Relaxed structures: Im-3m Na(110) on Pm-3m FeRh(110)

2 cells of Na(110) on 2 of FeRh(110), with [001] along [1-10]; the film is strained by +0.9% and +0.9% in the plane and −0.5% along its normal. The learned potential PET-MAD placed the film on the substrate, for up to three pairs of terminations. DFT then relaxed up to 6 Å on each side of the interface, with the rest of the substrate held and the rest of the film rigid, and the same atoms of each slab alone.

The interface (Fe12Na8Rh12), relaxed in r2SCAN+rVV10:
32
Lattice="0 4.2205 0 -5.9687 0 0 0 0 35.84" pbc="T T F"
Rh -4.477 0 6.897
Rh -1.492 0 6.897
Fe -2.984 2.11 6.897
Fe 0 2.11 6.897
Fe -2.984 0 9.007
Fe 0 0 9.007
Rh -4.477 2.11 9.007
Rh -1.492 2.11 9.007
Rh -4.477 0 11.117
Rh -1.492 0 11.117
Fe -2.984 2.11 11.117
Fe 0 2.11 11.117
Fe -2.984 0.001 13.231
Fe 0 0.001 13.231
Rh -4.477 2.111 13.229
Rh -1.492 2.111 13.229
Rh -4.477 0 15.34
Rh -1.492 0 15.34
Fe -2.984 2.108 15.361
Fe 0 2.111 15.362
Rh -4.476 2.107 17.371
Rh -1.493 2.107 17.371
Fe 0 0.027 17.494
Fe -2.984 4.187 17.49
Na -2.99 1.375 20.002
Na -0.006 2.801 19.992
Na -0.097 0.973 23.107
Na -3.084 3.179 23.122
Na -3.099 1.024 26.119
Na -0.115 3.134 26.119
Na -0.115 1.028 29.058
Na -3.099 3.138 29.058

The strained slab of Im-3m Na(110) alone (Na8), relaxed in r2SCAN+rVV10:
8
Lattice="0 4.2205 0 -5.9687 0 0 0 0 22.4" pbc="T T F"
Na -3.039 1.019 6.835
Na -0.053 3.127 6.847
Na -0.092 1.005 9.705
Na -3.073 3.128 9.7
Na -3.094 1.013 12.625
Na -0.109 3.123 12.625
Na -0.109 1.017 15.565
Na -3.093 3.127 15.565
